Relaxed structures from a DFT study of Fe on W's site beside an adatom of H in free-standing monolayer 2H-WS2

They can include metastable forms and reference structures, such as a clean host or a free molecule. Learned potentials proposed many of the starting structures, and made any amorphous part.

A slab (FeHS72W35, charge +1), relaxed in rev-vdW-DF2:
109
Lattice="19.0394 0 0 -9.5197 16.4886 0 0 0 19" pbc="T T F"
S 0.007 1.81 7.341
S 3.187 1.84 7.311
S 6.36 1.836 7.334
S 1.588 4.594 7.323
S 4.77 4.59 7.334
S -0.002 7.33 7.345
S 3.179 7.335 7.346
S -3.172 12.822 7.345
S -7.949 15.59 7.341
S -4.747 15.566 7.323
S -1.578 15.574 7.346
S 9.532 1.835 7.356
S 12.708 1.829 7.384
S 15.869 1.78 7.417
S -1.589 4.561 7.357
S 7.943 4.586 7.351
S 11.113 4.579 7.366
S 14.282 4.563 7.374
S -3.177 7.32 7.359
S 6.355 7.338 7.356
S 9.522 7.335 7.365
S 12.691 7.327 7.365
S -4.769 10.077 7.358
S -1.588 10.076 7.352
S 1.593 10.082 7.357
S 4.769 10.088 7.371
S 7.938 10.091 7.384
S 11.093 10.087 7.374
S -6.364 12.832 7.357
S 0.008 12.827 7.357
S 3.189 12.834 7.384
S 6.364 12.852 7.427
S 9.476 12.853 7.417
S 1.601 15.575 7.371
S 4.793 15.574 7.427
S 8.024 15.625 7.592
Fe 0.163 0.095 8.768
W 3.178 0 8.882
W 6.344 0.005 8.911
W 9.518 0.003 8.933
W -1.571 2.733 8.943
W 11.108 2.749 8.945
W 1.589 2.752 8.882
W 4.765 2.751 8.901
W 7.936 2.75 8.923
W 0.006 5.493 8.915
W 3.176 5.492 8.911
W 6.35 5.498 8.923
W 9.523 5.498 8.936
W 12.696 5.495 8.944
W 15.869 5.488 8.938
W -4.76 8.244 8.936
W -1.586 8.241 8.926
W 1.587 8.241 8.923
W 4.762 8.241 8.932
W 7.935 8.245 8.945
W 11.107 8.248 8.944
W -3.176 10.994 8.926
W -0.001 10.992 8.929
W 3.172 10.991 8.946
W 12.687 10.999 8.938
W -4.76 13.748 8.915
W -1.589 13.742 8.923
W 1.585 13.741 8.946
W -7.939 13.761 8.942
W 12.688 0.004 8.966
W 14.287 2.744 8.97
W 6.347 10.986 8.966
W 9.52 11.001 8.969
W 4.754 13.737 8.991
W 7.917 13.737 9.057
W 6.335 16.476 9.057
S 0.018 1.712 10.383
S -8.029 15.648 10.382
S 3.169 1.829 10.462
S 6.34 1.834 10.488
S 9.51 1.834 10.51
S 12.684 1.841 10.537
S -1.565 4.577 10.503
S 1.588 4.562 10.483
S 4.758 4.574 10.488
S 7.93 4.578 10.503
S 11.104 4.584 10.518
S 14.285 4.591 10.527
S -3.168 7.327 10.508
S 0.003 7.321 10.497
S 3.17 7.315 10.497
S 6.344 7.319 10.509
S 9.522 7.325 10.518
S 12.697 7.33 10.517
S -4.758 10.082 10.508
S -1.59 10.075 10.502
S 1.578 10.066 10.508
S 4.748 10.057 10.523
S 7.936 10.063 10.537
S 11.118 10.076 10.527
S -6.338 12.845 10.503
S -3.178 12.83 10.497
S -0.013 12.822 10.508
S 3.149 12.81 10.538
S -4.775 15.583 10.483
S -1.599 15.576 10.497
S 1.564 15.572 10.523
S 15.883 1.857 10.564
S 6.313 12.778 10.572
S 9.55 12.826 10.564
S 4.703 15.567 10.573
S 7.826 15.51 10.806
H 6.912 14.983 11.689

A slab (FeHS72W35, net moment 3 μB), relaxed in r2SCAN+rVV10:
109
Lattice="19.0199 0 0 -9.5099 16.4717 0 0 0 19" pbc="T T F"
S 0.009 1.948 7.32
S 3.154 1.818 7.37
S 6.34 1.828 7.369
S 9.515 1.828 7.382
S 12.689 1.825 7.4
S 15.86 1.802 7.42
S -1.595 4.6 7.381
S 1.594 4.63 7.357
S 4.757 4.576 7.367
S 7.928 4.572 7.379
S 11.098 4.57 7.388
S 14.265 4.565 7.392
S -3.175 7.328 7.381
S -0.002 7.343 7.371
S 3.176 7.339 7.373
S 6.343 7.32 7.382
S 9.51 7.316 7.388
S 12.679 7.315 7.388
S -4.758 10.064 7.384
S -1.585 10.072 7.379
S 1.59 10.077 7.381
S 4.76 10.072 7.39
S 7.924 10.061 7.402
S 11.09 10.059 7.397
S -6.347 12.8 7.392
S -3.166 12.805 7.378
S 0.007 12.814 7.382
S 3.181 12.816 7.401
S 6.353 12.816 7.424
S 9.493 12.799 7.422
S -7.891 15.53 7.367
S -4.73 15.539 7.366
S -1.575 15.553 7.377
S 1.594 15.556 7.392
S 4.767 15.552 7.423
S 8.012 15.597 7.612
W 9.511 0 8.946
Fe 0.138 0.158 8.856
W 4.748 2.742 8.924
W 7.922 2.741 8.939
W -1.578 2.778 8.95
W 1.565 2.803 8.909
W -3.176 5.503 8.947
W 0.004 5.519 8.932
W 3.178 5.507 8.93
W 6.337 5.485 8.938
W 9.509 5.484 8.947
W -4.755 8.237 8.948
W -1.585 8.245 8.941
W 1.586 8.246 8.939
W 4.757 8.236 8.945
W -3.169 10.98 8.944
W 0.001 10.985 8.944
W -4.746 13.721 8.941
W -1.582 13.724 8.942
W -6.327 16.426 8.923
W -3.164 16.47 8.934
W 12.674 -0.001 8.968
W 11.094 2.742 8.953
W 14.27 2.744 8.966
W 12.681 5.486 8.952
W 7.924 8.225 8.954
W 11.096 8.226 8.953
W -6.335 10.973 8.954
W 3.171 10.98 8.954
W 6.334 10.968 8.969
W 9.51 10.964 8.973
W 1.585 13.725 8.955
W 4.752 13.719 8.983
W 7.924 13.66 9.032
W 11.084 13.694 8.965
W 6.308 16.459 9.015
S 3.142 1.82 10.463
S 6.327 1.829 10.495
S 9.502 1.829 10.509
S 12.675 1.836 10.526
S 0.015 1.893 10.474
S 15.87 1.85 10.532
S -1.58 4.609 10.503
S 1.593 4.608 10.492
S 4.749 4.566 10.494
S 7.919 4.568 10.503
S 11.092 4.573 10.513
S 14.267 4.582 10.518
S -3.168 7.33 10.51
S 0.002 7.336 10.503
S 3.17 7.326 10.502
S 6.335 7.307 10.509
S 9.51 7.308 10.515
S 12.683 7.316 10.514
S 7.921 10.041 10.529
S 11.106 10.047 10.522
S -4.749 10.064 10.514
S -1.584 10.07 10.507
S 1.581 10.066 10.51
S 4.745 10.05 10.52
S -6.326 12.804 10.514
S -3.165 12.809 10.506
S -0.005 12.81 10.511
S 3.155 12.801 10.527
S -7.914 15.559 10.475
S -4.742 15.552 10.499
S -1.587 15.556 10.503
S 1.57 15.555 10.519
S 6.312 12.764 10.56
S 9.54 12.772 10.557
S 4.713 15.548 10.554
S 7.873 15.501 10.657
H 7.09 15.074 11.68

A slab (FeHS72W35, net moment 1 μB), relaxed in rev-vdW-DF2:
109
Lattice="19.0394 0 0 -9.5197 16.4886 0 0 0 19" pbc="T T F"
S 3.181 1.837 7.331
S 0.018 1.898 7.313
S 1.596 4.631 7.327
S 4.77 4.59 7.349
S -4.766 15.567 7.349
S 6.356 1.831 7.354
S 9.535 1.829 7.375
S 12.717 1.822 7.4
S 15.884 1.774 7.424
S -1.589 4.587 7.366
S 7.945 4.578 7.368
S 11.118 4.571 7.382
S 14.289 4.56 7.387
S -3.177 7.33 7.374
S 3.18 7.348 7.359
S 6.354 7.332 7.372
S 9.525 7.324 7.383
S 12.696 7.321 7.383
S -0.002 7.35 7.357
S -4.771 10.08 7.378
S -1.591 10.086 7.371
S 1.591 10.092 7.373
S 4.767 10.087 7.385
S 7.933 10.073 7.4
S 11.098 10.073 7.395
S -6.374 12.83 7.377
S -3.181 12.827 7.37
S 0.005 12.832 7.376
S 3.192 12.835 7.403
S 6.368 12.84 7.436
S 9.479 12.812 7.43
S -7.986 15.593 7.385
S -1.584 15.574 7.368
S 1.605 15.573 7.39
S 4.809 15.568 7.442
S 8.084 15.623 7.655
Fe 0.193 0.25 8.777
W 6.335 0.002 8.932
W 7.936 2.744 8.94
W -1.557 2.753 8.94
W 1.588 2.797 8.887
W 4.76 2.753 8.916
W 0.011 5.516 8.925
W 3.181 5.508 8.924
W 6.349 5.493 8.938
W 4.762 8.243 8.947
W -1.587 8.251 8.942
W 1.587 8.252 8.938
W -3.179 10.997 8.947
W -0.003 10.998 8.948
W -4.773 13.749 8.94
W -1.592 13.744 8.944
W -6.362 16.484 8.907
W 9.52 0 8.951
W 11.115 2.742 8.961
W 14.301 2.74 8.979
W -3.168 5.497 8.951
W 9.526 5.489 8.952
W 12.703 5.488 8.959
W -4.759 8.245 8.954
W 7.935 8.232 8.961
W 11.111 8.234 8.961
W -6.351 10.998 8.96
W 3.173 10.992 8.962
W 6.342 10.979 8.982
W 9.517 10.972 8.988
W 1.586 13.741 8.964
W 4.764 13.731 9.007
W 11.073 13.712 8.967
W 3.18 16.486 8.981
W 7.93 13.678 9.076
W 6.359 16.467 9.061
S 0.038 1.784 10.407
S -8.064 15.645 10.398
S 3.157 1.838 10.472
S 6.334 1.834 10.504
S 9.514 1.83 10.525
S 12.698 1.836 10.548
S -1.561 4.589 10.509
S 1.593 4.593 10.497
S 4.756 4.575 10.502
S 7.93 4.572 10.518
S 11.111 4.575 10.532
S 14.294 4.584 10.538
S -3.165 7.332 10.524
S 0.003 7.335 10.512
S 3.171 7.326 10.512
S 6.341 7.313 10.524
S 9.524 7.314 10.533
S 12.702 7.321 10.533
S -4.759 10.081 10.529
S -1.59 10.081 10.52
S 1.578 10.073 10.525
S 4.747 10.055 10.54
S 11.122 10.058 10.545
S -6.348 12.841 10.532
S -3.184 12.834 10.517
S -0.013 12.826 10.527
S -4.792 15.586 10.505
S -1.603 15.577 10.516
S 1.572 15.572 10.539
S 15.906 1.852 10.564
S 7.929 10.045 10.555
S 3.153 12.812 10.553
S 6.311 12.762 10.599
S 9.551 12.778 10.592
S 4.725 15.566 10.584
S 7.869 15.493 10.791
H 6.961 14.982 11.687

A slab (FeHS72W35, charge -1, net moment 2 μB), relaxed in rev-vdW-DF2:
109
Lattice="19.0394 0 0 -9.5197 16.4886 0 0 0 19" pbc="T T F"
S 3.179 1.835 7.331
S -0.002 1.863 7.34
S 1.587 4.616 7.336
S -7.908 15.555 7.341
S -4.728 15.554 7.336
S 6.358 1.83 7.355
S 9.53 1.83 7.38
S 12.699 1.825 7.407
S 15.848 1.797 7.427
S -1.595 4.583 7.369
S 4.764 4.591 7.355
S 7.939 4.584 7.374
S 11.111 4.578 7.389
S 14.279 4.572 7.397
S -3.176 7.328 7.382
S -0.002 7.341 7.369
S 3.177 7.345 7.369
S 6.35 7.338 7.38
S 9.52 7.333 7.389
S 12.693 7.328 7.389
S -4.761 10.075 7.382
S -1.583 10.079 7.377
S 1.594 10.088 7.381
S 4.767 10.092 7.394
S 7.93 10.085 7.407
S 11.099 10.08 7.397
S -6.348 12.816 7.369
S -3.163 12.816 7.369
S 0.014 12.826 7.381
S 3.195 12.837 7.412
S 9.48 12.826 7.427
S 6.369 12.856 7.44
S -1.57 15.568 7.369
S 1.604 15.571 7.394
S 4.798 15.576 7.44
S 8.094 15.666 7.678
Fe 0.325 0.188 8.759
W 4.759 2.748 8.915
W 7.932 2.746 8.943
W 1.579 2.783 8.892
W 0.005 5.503 8.935
W 3.171 5.502 8.931
W 6.344 5.496 8.943
W 1.587 8.25 8.947
W -4.752 13.741 8.935
W -1.582 13.738 8.947
W -6.32 16.464 8.892
W -3.169 16.484 8.931
W 11.103 2.747 8.967
W 14.275 2.75 8.988
W 17.42 2.762 8.951
W -3.166 5.5 8.96
W 9.52 5.496 8.957
W 12.694 5.498 8.965
W -4.757 8.246 8.96
W -1.586 8.248 8.951
W 4.759 8.246 8.955
W 7.931 8.242 8.967
W 11.108 8.244 8.965
W -6.34 10.997 8.96
W -3.17 10.991 8.951
W 0.002 10.994 8.955
W 3.173 10.993 8.97
W 6.34 10.994 8.988
W 9.519 10.987 8.988
W 1.587 13.74 8.97
W 4.764 13.743 9.013
W 11.102 13.706 8.951
W 0.001 16.487 8.955
W 3.171 16.483 8.988
W 15.831 0.018 9.069
W 7.931 13.7 9.069
S 0.013 1.744 10.398
S -8.003 15.628 10.398
S 3.157 1.823 10.463
S 6.332 1.83 10.503
S 9.507 1.831 10.529
S -1.567 4.585 10.527
S 1.585 4.573 10.504
S 4.751 4.569 10.503
S 7.925 4.575 10.521
S 11.102 4.582 10.537
S 14.282 4.596 10.545
S -3.166 7.332 10.533
S 0.003 7.327 10.519
S 3.169 7.321 10.519
S 6.339 7.317 10.529
S 9.52 7.323 10.537
S 12.697 7.331 10.538
S -4.753 10.081 10.533
S -1.585 10.077 10.527
S 1.581 10.071 10.533
S 4.749 10.062 10.546
S 11.122 10.07 10.545
S -6.332 12.839 10.527
S -3.173 12.828 10.519
S -0.008 12.822 10.533
S -4.767 15.575 10.504
S -1.595 15.572 10.519
S 1.569 15.571 10.546
S 12.678 1.838 10.556
S 15.867 1.876 10.58
S 7.931 10.06 10.555
S 3.157 12.815 10.558
S 6.322 12.785 10.601
S 9.558 12.803 10.581
S 4.713 15.571 10.601
S 7.881 15.542 10.757
H 6.987 15.026 11.669

A slab (FeHS72W35, charge -2, net moment 5 μB), relaxed in rev-vdW-DF2:
109
Lattice="19.0394 0 0 -9.5197 16.4886 0 0 0 19" pbc="T T F"
S 3.171 1.831 7.372
S 6.35 1.829 7.373
S 9.524 1.83 7.383
S 12.697 1.828 7.398
S 15.866 1.819 7.414
S -0.004 1.896 7.356
S -1.591 4.598 7.382
S 1.586 4.609 7.364
S 4.759 4.585 7.373
S 7.934 4.581 7.381
S 11.11 4.579 7.389
S 14.282 4.577 7.395
S -3.173 7.333 7.386
S -0.001 7.341 7.379
S 3.172 7.339 7.377
S 6.347 7.333 7.383
S 9.52 7.332 7.389
S 12.695 7.329 7.391
S -4.756 10.075 7.386
S -1.584 10.078 7.381
S 1.587 10.081 7.381
S 4.758 10.081 7.388
S 7.931 10.082 7.398
S 11.105 10.08 7.395
S -6.334 12.812 7.382
S -3.163 12.817 7.379
S 0.004 12.822 7.381
S 3.174 12.825 7.394
S 6.34 12.826 7.397
S 9.508 12.831 7.414
S -7.88 15.538 7.356
S -4.735 15.558 7.364
S -1.578 15.566 7.377
S 1.589 15.569 7.388
S 4.758 15.566 7.397
S 7.967 15.592 7.537
Fe 0.139 0.08 8.894
W 4.759 2.747 8.943
W 1.598 2.787 8.938
W 3.169 5.509 8.949
W -6.307 16.479 8.938
W -3.164 16.479 8.949
W 15.799 0.003 9.005
W 7.933 2.745 8.952
W 11.104 2.746 8.964
W 14.279 2.749 8.976
W -1.598 2.778 8.96
W -3.169 5.509 8.965
W 0.002 5.513 8.953
W 6.344 5.497 8.952
W 9.519 5.496 8.959
W 12.694 5.498 8.965
W -4.756 8.247 8.963
W 4.756 8.246 8.958
W 7.93 8.243 8.964
W 11.108 8.244 8.965
W -1.585 8.252 8.959
W 1.586 8.252 8.956
W -6.333 10.99 8.965
W -3.166 10.991 8.959
W 0 10.993 8.958
W 3.167 10.99 8.964
W 6.332 10.99 8.973
W 9.52 10.991 8.976
W -7.913 13.716 8.96
W -4.744 13.734 8.953
W -1.58 13.736 8.956
W 1.581 13.737 8.964
W 4.749 13.734 8.98
W 7.902 13.681 9.005
W -0.001 16.485 8.958
W 3.164 16.477 8.973
S 3.169 1.829 10.505
S 6.342 1.83 10.521
S 9.513 1.83 10.532
S 12.684 1.832 10.544
S 0.011 1.855 10.503
S -1.579 4.598 10.538
S 1.59 4.596 10.528
S 4.755 4.577 10.521
S 7.928 4.577 10.527
S 11.104 4.58 10.536
S 14.28 4.588 10.542
S -3.168 7.336 10.539
S 0.002 7.337 10.533
S 3.17 7.33 10.53
S 6.341 7.324 10.532
S 9.518 7.326 10.536
S 12.696 7.33 10.538
S -4.751 10.077 10.539
S -1.583 10.078 10.536
S 1.582 10.075 10.536
S 4.748 10.066 10.54
S 7.929 10.069 10.544
S 11.114 10.073 10.542
S -6.327 12.822 10.538
S -3.164 12.822 10.533
S -0.003 12.821 10.536
S 3.157 12.815 10.545
S -7.907 15.571 10.503
S -4.744 15.568 10.528
S -1.587 15.569 10.53
S 1.571 15.567 10.54
S 15.873 1.854 10.551
S 6.313 12.791 10.571
S 9.542 12.819 10.551
S 7.894 15.55 10.601
S 4.715 15.56 10.572
H 7.114 15.099 11.644
